Relaxed structures: CsVCl6

In CsVCl6, every Cl atom was replaced by F, Br or I. Each began in the structure of CsVCl6, and the atoms and the lattice relaxed within its symmetry.

CsVCl6 (F-43m), relaxed in r2SCAN (VASP):
{"group": "F-43m", "cell": {"a": 10.156}, "sites": [["Cl", "24g", 0.0268, 0.25, 0.25], ["Cs", "4a", 0, 0, 0], ["V", "4c", 0.25, 0.25, 0.25]]}

CsVCl6 (F-43m), relaxed in optPBE-vdW (VASP):
{"group": "F-43m", "cell": {"a": 10.084}, "sites": [["Cl", "24g", 0.0229, 0.25, 0.25], ["Cs", "4a", 0, 0, 0], ["V", "4c", 0.25, 0.25, 0.25]]}

CsVF6 (F-43m), relaxed in PBEsol (Quantum ESPRESSO):
{"group": "F-43m", "cell": {"a": 8.979}, "sites": [["Cs", "4a", 0, 0, 0], ["F", "24g", 0.0512, 0.25, 0.25], ["V", "4c", 0.25, 0.25, 0.25]]}

CsVF6 (F-43m), relaxed in optPBE-vdW (VASP):
{"group": "F-43m", "cell": {"a": 8.919}, "sites": [["Cs", "4a", 0, 0, 0], ["F", "24g", 0.0469, 0.25, 0.25], ["V", "4c", 0.25, 0.25, 0.25]]}

CsVF6 (F-43m), relaxed in LDA (SIESTA):
{"group": "F-43m", "cell": {"a": 8.294}, "sites": [["Cs", "4a", 0, 0, 0], ["F", "24g", 0.0361, 0.25, 0.25], ["V", "4c", 0.25, 0.25, 0.25]]}

CsVBr6 (F-43m), relaxed in PBEsol (Quantum ESPRESSO):
{"group": "F-43m", "cell": {"a": 10.358}, "sites": [["Br", "24g", 0.0157, 0.25, 0.25], ["Cs", "4a", 0, 0, 0], ["V", "4c", 0.25, 0.25, 0.25]]}

CsVBr6 (F-43m), relaxed in optPBE-vdW (VASP):
{"group": "F-43m", "cell": {"a": 10.589}, "sites": [["Br", "24g", 0.0168, 0.25, 0.25], ["Cs", "4a", 0, 0, 0], ["V", "4c", 0.25, 0.25, 0.25]]}

CsVBr6 (F-43m), relaxed in LDA (SIESTA):
{"group": "F-43m", "cell": {"a": 9.854}, "sites": [["Br", "24g", 0.0051, 0.25, 0.25], ["Cs", "4a", 0, 0, 0], ["V", "4c", 0.25, 0.25, 0.25]]}

CsVI6 (F-43m), spin-polarized, relaxed in PBEsol (Quantum ESPRESSO):
{"group": "F-43m", "cell": {"a": 10.931}, "sites": [["Cs", "4a", 0, 0, 0], ["I", "24g", 0.0053, 0.25, 0.25], ["V", "4c", 0.25, 0.25, 0.25]]}

CsVI6 (F-43m), spin-polarized, relaxed in optPBE-vdW (VASP):
{"group": "F-43m", "cell": {"a": 11.294}, "sites": [["Cs", "4a", 0, 0, 0], ["I", "24g", 0.0085, 0.25, 0.25], ["V", "4c", 0.25, 0.25, 0.25]]}

CsVI6 (F-43m), spin-polarized, relaxed in LDA (SIESTA):
{"group": "F-43m", "cell": {"a": 10.621}, "sites": [["Cs", "4a", 0, 0, 0], ["I", "24g", 0.0001, 0.25, 0.25], ["V", "4c", 0.25, 0.25, 0.25]]}

CsVBr6 (F-43m), held on the lattice of CsVCl6, relaxed in r2SCAN (VASP):
{"group": "F-43m", "cell": {"a": 10.156}, "sites": [["Br", "24g", 0.0107, 0.25, 0.25], ["Cs", "4a", 0, 0, 0], ["V", "4c", 0.25, 0.25, 0.25]]}

CsVBr6 (F-43m), held on the lattice of CsVCl6, relaxed in PBEsol (Quantum ESPRESSO):
{"group": "F-43m", "cell": {"a": 10.022}, "sites": [["Br", "24g", 0.0085, 0.25, 0.25], ["Cs", "4a", 0, 0, 0], ["V", "4c", 0.25, 0.25, 0.25]]}

CsVBr6 (F-43m), held on the lattice of CsVCl6, relaxed in optPBE-vdW (VASP):
{"group": "F-43m", "cell": {"a": 10.085}, "sites": [["Br", "24g", 0.0069, 0.25, 0.25], ["Cs", "4a", 0, 0, 0], ["V", "4c", 0.25, 0.25, 0.25]]}

CsVBr6 (F-43m), held on the lattice of CsVCl6, relaxed in LDA (SIESTA):
{"group": "F-43m", "cell": {"a": 9.393}, "sites": [["Br", "24g", 0.0032, 0.25, 0.75], ["Cs", "4a", 0, 0, 0], ["V", "4c", 0.25, 0.25, 0.25]]}
